Relaxed structures from a DFT study of Na on W's site in free-standing monolayer 2H-WS2

They can include metastable forms and reference structures, such as a clean host or a free molecule. Learned potentials proposed many of the starting structures, and made any amorphous part.

A slab (NaS72W35, charge -2, net moment 1 μB), relaxed in rev-vdW-DF2:
108
Lattice="19.0394 0 0 -9.5197 16.4886 0 0 0 19" pbc="T T F"
S 3.17 1.83 7.943
S 6.353 1.834 7.932
S 9.522 1.834 7.931
S 12.698 1.833 7.93
S -0.002 2.019 7.908
S 1.604 4.643 7.929
S 4.766 4.584 7.931
S 7.937 4.582 7.932
S 11.109 4.581 7.932
S 14.283 4.577 7.929
S -1.599 4.663 7.917
S 3.174 7.345 7.923
S 6.35 7.329 7.931
S 9.522 7.33 7.932
S 12.694 7.329 7.93
S -3.174 7.35 7.924
S 0.002 7.36 7.921
S -4.742 10.065 7.924
S -1.581 10.08 7.922
S 1.577 10.077 7.923
S 4.739 10.059 7.923
S 7.937 10.08 7.93
S 11.106 10.081 7.93
S -6.282 12.774 7.92
S -3.146 12.81 7.922
S -0.005 12.816 7.923
S 3.134 12.802 7.919
S 6.274 12.765 7.919
S -7.774 15.478 7.911
S 4.671 15.539 7.918
S 7.731 15.456 7.893
S -4.697 15.556 7.93
S -1.572 15.565 7.924
S 1.56 15.563 7.924
S 15.907 1.806 7.962
S 9.517 12.871 7.962
W 4.763 2.75 9.506
W 11.11 2.747 9.505
W 14.294 2.743 9.502
W 1.6 2.818 9.502
W 7.938 2.75 9.507
W -1.546 2.854 9.501
W -3.184 5.533 9.502
W 3.187 5.532 9.505
W 6.351 5.499 9.506
W 9.523 5.498 9.506
W 12.698 5.496 9.504
W -0.001 5.55 9.503
W -4.755 8.247 9.504
W 4.755 8.243 9.505
W 7.934 8.248 9.505
W 11.108 8.248 9.504
W -1.584 8.261 9.504
W 1.586 8.259 9.504
W -6.32 10.965 9.504
W -3.158 10.986 9.505
W -0.002 10.991 9.504
W 3.154 10.98 9.503
W 6.317 10.959 9.502
W 9.522 11.006 9.503
W -7.823 13.723 9.502
W -4.714 13.713 9.505
W -1.575 13.733 9.505
W 1.566 13.73 9.504
W 4.7 13.706 9.501
W 7.821 13.697 9.501
W 6.253 16.412 9.5
W -6.281 16.465 9.504
W -3.136 16.482 9.506
W -0.004 16.485 9.506
W 3.129 16.48 9.502
Na 9.497 16.477 9.5
S 15.908 1.804 11.04
S 9.515 12.872 11.042
S 3.167 1.829 11.064
S 6.352 1.834 11.08
S 9.524 1.834 11.08
S 12.701 1.832 11.076
S -0.004 2.017 11.093
S 1.602 4.642 11.078
S 4.764 4.585 11.08
S 7.938 4.583 11.081
S 11.111 4.581 11.078
S 14.285 4.576 11.077
S -1.599 4.661 11.086
S -3.174 7.349 11.083
S 3.174 7.345 11.086
S 6.35 7.331 11.08
S 9.522 7.331 11.078
S 12.694 7.328 11.078
S 0.001 7.359 11.086
S -4.743 10.065 11.084
S -1.581 10.079 11.086
S 1.578 10.077 11.085
S 4.74 10.061 11.084
S 7.936 10.082 11.076
S 11.105 10.082 11.078
S -6.284 12.774 11.087
S -3.146 12.81 11.088
S -0.004 12.816 11.086
S 3.136 12.803 11.086
S 6.274 12.766 11.084
S -7.777 15.478 11.094
S 4.673 15.539 11.084
S 7.731 15.456 11.107
S -4.699 15.555 11.08
S -1.572 15.565 11.087
S 1.563 15.563 11.084

A slab (NaS162W80, charge -2, net moment 1 μB), relaxed in r2SCAN+rVV10:
243
Lattice="28.5298 0 0 -14.2649 24.7075 0 0 0 19" pbc="T T F"
S 6.351 1.83 7.94
S 9.519 1.83 7.939
S 12.684 1.831 7.938
S 15.848 1.831 7.939
S 19.014 1.829 7.94
S 22.191 1.828 7.942
S -0.004 2.027 7.922
S 4.761 4.585 7.94
S 7.93 4.578 7.939
S 11.099 4.577 7.939
S 14.267 4.577 7.939
S 17.435 4.576 7.939
S 20.606 4.575 7.941
S 23.778 4.575 7.94
S -1.598 4.674 7.929
S 1.604 4.653 7.938
S 6.345 7.329 7.939
S 9.513 7.323 7.939
S 12.682 7.322 7.939
S 15.851 7.322 7.939
S 19.021 7.321 7.939
S 22.19 7.324 7.94
S -3.177 7.362 7.936
S 0.004 7.375 7.931
S 3.179 7.359 7.933
S -4.758 10.082 7.936
S -1.585 10.094 7.934
S 1.588 10.094 7.935
S 4.759 10.082 7.936
S 7.928 10.069 7.938
S 11.097 10.067 7.939
S 14.266 10.067 7.939
S 17.436 10.066 7.939
S 20.605 10.068 7.939
S -6.337 12.813 7.937
S -3.169 12.821 7.936
S -0.001 12.824 7.936
S 3.168 12.82 7.936
S 6.337 12.812 7.937
S 9.509 12.81 7.939
S 12.681 12.812 7.939
S 15.851 12.812 7.939
S 19.021 12.81 7.939
S -7.912 15.546 7.936
S 7.91 15.543 7.937
S -4.746 15.553 7.936
S -1.583 15.558 7.936
S 1.58 15.557 7.936
S 4.743 15.551 7.936
S 11.091 15.553 7.939
S 14.265 15.558 7.941
S 17.438 15.555 7.939
S -9.478 18.276 7.936
S -6.317 18.287 7.936
S -3.159 18.295 7.936
S -0.002 18.297 7.936
S 3.154 18.293 7.936
S 6.311 18.282 7.936
S 9.474 18.27 7.936
S 12.679 18.303 7.942
S 15.852 18.305 7.941
S -11.018 20.988 7.932
S -7.877 21.024 7.932
S -4.729 21.035 7.935
S -1.578 21.041 7.936
S 1.574 21.04 7.936
S 4.723 21.032 7.936
S 7.867 21.014 7.932
S 11.009 20.979 7.933
S -12.513 23.691 7.924
S 12.47 23.672 7.909
S -9.434 23.769 7.939
S -6.302 23.781 7.934
S -3.154 23.788 7.936
S -0.001 23.789 7.937
S 3.15 23.787 7.937
S 6.294 23.778 7.936
S 9.408 23.752 7.933
S 3.163 1.826 7.954
S 25.402 1.803 7.975
S 14.262 21.095 7.975
W 12.686 -0.001 9.501
W 15.841 -0.002 9.501
W 4.758 2.747 9.499
W 7.934 2.747 9.5
W 11.101 2.746 9.501
W 14.266 2.746 9.501
W 17.432 2.745 9.501
W 20.602 2.743 9.501
W 23.787 2.74 9.5
W 1.598 2.827 9.498
W -1.543 2.864 9.499
W -3.184 5.541 9.5
W 3.186 5.541 9.499
W 6.346 5.498 9.5
W 9.515 5.493 9.501
W 12.683 5.492 9.501
W 15.851 5.491 9.502
W 19.02 5.491 9.502
W 22.192 5.492 9.501
W 0.001 5.563 9.499
W 7.929 8.241 9.501
W 11.098 8.238 9.501
W 14.267 8.237 9.502
W 17.436 8.237 9.502
W 20.605 8.238 9.501
W -4.76 8.259 9.501
W -1.586 8.274 9.5
W 1.591 8.274 9.5
W 4.763 8.258 9.5
W -6.341 10.988 9.501
W -3.172 10.998 9.501
W 0 11.003 9.501
W 3.173 10.998 9.501
W 6.342 10.987 9.501
W 9.511 10.982 9.501
W 12.681 10.982 9.502
W 15.851 10.982 9.502
W 19.02 10.981 9.501
W -7.92 13.722 9.501
W -4.752 13.728 9.501
W -1.584 13.734 9.501
W 1.583 13.733 9.501
W 4.751 13.727 9.501
W 7.919 13.72 9.501
W 11.094 13.724 9.501
W 14.265 13.726 9.501
W 17.437 13.725 9.501
W -9.494 16.455 9.501
W -6.327 16.462 9.501
W -3.163 16.469 9.501
W -0.002 16.471 9.501
W 3.16 16.467 9.501
W 6.323 16.458 9.501
W 9.491 16.45 9.501
W 12.676 16.471 9.501
W 15.852 16.473 9.501
W -11.058 19.18 9.501
W -7.892 19.197 9.5
W -4.736 19.207 9.501
W -1.58 19.212 9.501
W 1.576 19.211 9.501
W 4.731 19.203 9.501
W 7.887 19.189 9.501
W 11.054 19.173 9.501
W 14.266 19.229 9.501
W -12.559 21.939 9.501
W -9.447 21.927 9.5
W -6.304 21.949 9.5
W 6.297 21.943 9.501
W 9.433 21.918 9.501
W 12.557 21.914 9.501
W -3.154 21.956 9.501
W -0.002 21.958 9.501
W 3.149 21.955 9.501
W 10.992 24.623 9.5
W -11.018 24.677 9.5
W -7.873 24.696 9.5
W -4.732 24.703 9.5
W 4.727 24.702 9.502
W 7.866 24.694 9.501
Na 14.244 24.697 9.5
S 3.163 1.827 11.044
S 25.403 1.803 11.024
S 14.262 21.096 11.026
S 6.35 1.83 11.059
S 9.518 1.83 11.062
S 12.684 1.831 11.064
S 15.848 1.83 11.064
S 19.015 1.829 11.063
S 22.192 1.828 11.06
S -0.003 2.026 11.075
S 4.76 4.585 11.059
S 7.93 4.578 11.062
S 11.098 4.577 11.063
S 14.267 4.577 11.064
S 17.436 4.576 11.064
S 20.606 4.575 11.062
S 23.78 4.575 11.06
S -1.597 4.673 11.069
S 1.603 4.653 11.059
S 6.344 7.328 11.062
S 9.513 7.323 11.063
S 12.682 7.322 11.064
S 15.851 7.322 11.064
S 19.021 7.321 11.064
S 22.19 7.324 11.062
S -3.176 7.361 11.065
S 0.004 7.374 11.067
S 3.179 7.359 11.065
S -4.758 10.082 11.065
S -1.585 10.094 11.067
S 1.588 10.093 11.066
S 4.759 10.081 11.065
S 7.927 10.069 11.064
S 11.097 10.067 11.064
S 14.266 10.067 11.064
S 17.436 10.066 11.064
S 20.605 10.068 11.064
S -6.337 12.813 11.065
S -3.169 12.821 11.065
S -0.001 12.824 11.066
S 3.168 12.82 11.066
S 6.337 12.811 11.065
S 9.509 12.81 11.064
S 12.681 12.812 11.064
S 15.851 12.812 11.064
S 19.021 12.811 11.064
S -7.912 15.546 11.065
S 7.91 15.543 11.066
S -4.746 15.553 11.065
S -1.583 15.558 11.066
S 1.58 15.557 11.066
S 4.743 15.55 11.066
S 11.091 15.553 11.063
S 14.265 15.558 11.062
S 17.438 15.555 11.063
S -9.478 18.276 11.065
S -6.317 18.287 11.065
S -3.159 18.295 11.066
S -0.002 18.297 11.066
S 3.154 18.293 11.067
S 6.311 18.282 11.067
S 9.474 18.27 11.066
S 12.679 18.303 11.06
S 15.852 18.305 11.061
S -11.018 20.989 11.07
S -7.877 21.024 11.069
S -4.73 21.036 11.066
S -1.579 21.041 11.066
S 1.574 21.04 11.066
S 4.723 21.032 11.067
S 7.867 21.014 11.07
S 11.009 20.98 11.069
S -12.513 23.692 11.076
S 12.471 23.672 11.091
S -9.434 23.769 11.061
S -6.303 23.781 11.066
S -3.155 23.788 11.065
S -0.002 23.789 11.065
S 3.15 23.786 11.066
S 6.294 23.778 11.067
S 9.409 23.752 11.069
